Relaxed structures: P4/nmm PaAs2(001) on Im-3m Mo(110)

4 cells of PaAs2(001) on 9 of Mo(110), with [010] along [1-12]; the film is strained by +2.3% and −3.5% in the plane and +0.8% along its normal. The learned potential PET-MAD placed the film on the substrate, for up to three pairs of terminations. DFT then relaxed up to 6 Å on each side of the interface, with the rest of the substrate held and the rest of the film rigid, and the same atoms of each slab alone.

The interface (32 As, 54 Mo and 16 Pa atoms), relaxed in r2SCAN+rVV10:
102
Lattice="0 7.713 0 -8.1809 0 0 0 0 40.32" pbc="T T F"
Mo -7.273 1.288 6.515
Mo -4.546 1.288 6.515
Mo -1.819 1.288 6.515
Mo -5.455 3.859 6.515
Mo -2.728 3.859 6.515
Mo -0.001 3.859 6.515
Mo -6.364 6.43 6.515
Mo -3.637 6.43 6.515
Mo -0.91 6.43 6.515
Mo -5.454 0 8.636
Mo -2.727 0 8.636
Mo 0 0 8.636
Mo -6.363 2.571 8.636
Mo -3.636 2.571 8.636
Mo -0.909 2.571 8.636
Mo -7.272 5.142 8.636
Mo -4.545 5.142 8.636
Mo -1.818 5.142 8.636
Mo -7.272 1.286 10.861
Mo -4.545 1.286 10.861
Mo -1.818 1.286 10.861
Mo -5.454 3.857 10.861
Mo -2.727 3.857 10.861
Mo 0 3.857 10.861
Mo -6.363 6.428 10.861
Mo -3.636 6.428 10.861
Mo -0.909 6.428 10.861
Mo -5.454 0 13.076
Mo -2.724 0.001 13.082
Mo -6.363 2.566 13.074
Mo -3.625 2.567 13.072
Mo -0.913 2.572 13.076
Mo -7.283 5.145 13.072
Mo -4.545 5.146 13.074
Mo -1.814 5.14 13.076
Mo -0.004 7.711 13.082
Mo -5.454 3.856 15.236
Mo -7.294 1.28 15.297
Mo -4.531 1.294 15.286
Mo -1.803 1.28 15.338
Mo -8.178 3.835 15.304
Mo -2.73 3.877 15.305
Mo -6.377 6.417 15.286
Mo -3.614 6.432 15.296
Mo -0.924 6.432 15.338
Mo -3.682 2.634 17.441
Mo -7.226 5.078 17.44
Mo -5.453 7.712 17.354
Mo -0.959 2.547 17.486
Mo -6.352 2.568 17.486
Mo -4.556 5.144 17.486
Mo -1.767 5.164 17.485
Mo -8.125 0.004 17.638
Mo -2.782 7.707 17.639
As -7.623 1.869 19.589
As -3.284 5.84 19.589
As -3.301 1.859 19.786
As -7.603 5.851 19.787
Pa -5.453 0.001 20.225
Pa -5.453 3.856 20.255
Pa -1.363 3.855 20.457
Pa -1.362 7.71 20.596
As -5.433 1.923 22.619
As -7.454 3.854 22.624
As -3.451 3.851 22.623
As -5.47 5.785 22.619
As -7.397 0 22.661
As -1.296 1.953 22.731
As -1.428 5.754 22.731
As -3.508 7.706 22.661
Pa -7.497 1.926 24.932
Pa -3.406 1.926 24.932
Pa -7.497 5.782 24.932
Pa -3.406 5.782 24.932
As -5.452 3.855 25.622
As -1.361 3.855 25.622
As -5.452 7.711 25.622
As -1.361 7.711 25.622
As -7.497 1.926 27.877
As -3.407 1.926 27.877
As -7.497 5.783 27.877
As -3.407 5.783 27.877
Pa -5.452 3.854 28.568
Pa -1.361 3.854 28.568
Pa -5.452 7.71 28.568
Pa -1.361 7.71 28.568
As -7.495 3.851 30.841
As -3.405 3.851 30.841
As -7.495 7.708 30.841
As -3.405 7.708 30.841
As -5.464 1.917 30.857
As -1.374 1.917 30.857
As -5.464 5.773 30.857
As -1.374 5.773 30.857
Pa -7.502 1.929 33.103
Pa -3.411 1.929 33.103
Pa -7.502 5.786 33.103
Pa -3.411 5.786 33.103
As -5.459 0 33.86
As -1.368 0 33.86
As -5.459 3.857 33.86
As -1.368 3.857 33.86

The strained slab of P4/nmm PaAs2(001) alone (32 As and 16 Pa atoms), relaxed in r2SCAN+rVV10:
48
Lattice="0 7.713 0 -8.1809 0 0 0 0 28" pbc="T T F"
As -7.487 1.919 6.864
As -3.397 1.919 6.864
As -7.487 5.775 6.864
As -3.397 5.775 6.864
Pa -5.443 3.847 7.639
Pa -1.352 3.847 7.639
Pa -5.442 7.704 7.639
Pa -1.351 7.704 7.638
As -5.44 1.921 9.911
As -1.35 1.921 9.911
As -7.485 3.85 9.873
As -3.397 3.85 9.873
As -5.445 5.777 9.911
As -1.354 5.777 9.911
As -7.483 7.707 9.873
As -3.39 7.707 9.873
Pa -7.486 1.919 12.18
Pa -3.396 1.919 12.18
Pa -7.486 5.776 12.18
Pa -3.396 5.776 12.18
As -5.441 3.848 12.871
As -1.351 3.848 12.871
As -5.441 7.705 12.871
As -1.351 7.705 12.871
As -7.487 1.92 15.126
As -3.396 1.92 15.126
As -7.487 5.777 15.126
As -3.396 5.777 15.126
Pa -5.441 3.848 15.817
Pa -1.351 3.848 15.817
Pa -5.441 7.704 15.817
Pa -1.351 7.704 15.817
As -5.453 1.91 18.106
As -1.363 1.91 18.106
As -7.485 3.845 18.09
As -3.394 3.845 18.09
As -5.453 5.767 18.106
As -1.363 5.767 18.106
As -7.485 7.702 18.09
As -3.394 7.702 18.09
Pa -7.491 1.923 20.352
Pa -3.401 1.923 20.352
Pa -7.491 5.779 20.352
Pa -3.401 5.779 20.352
As -5.448 3.85 21.108
As -1.358 3.85 21.108
As -5.448 7.707 21.108
As -1.358 7.707 21.108
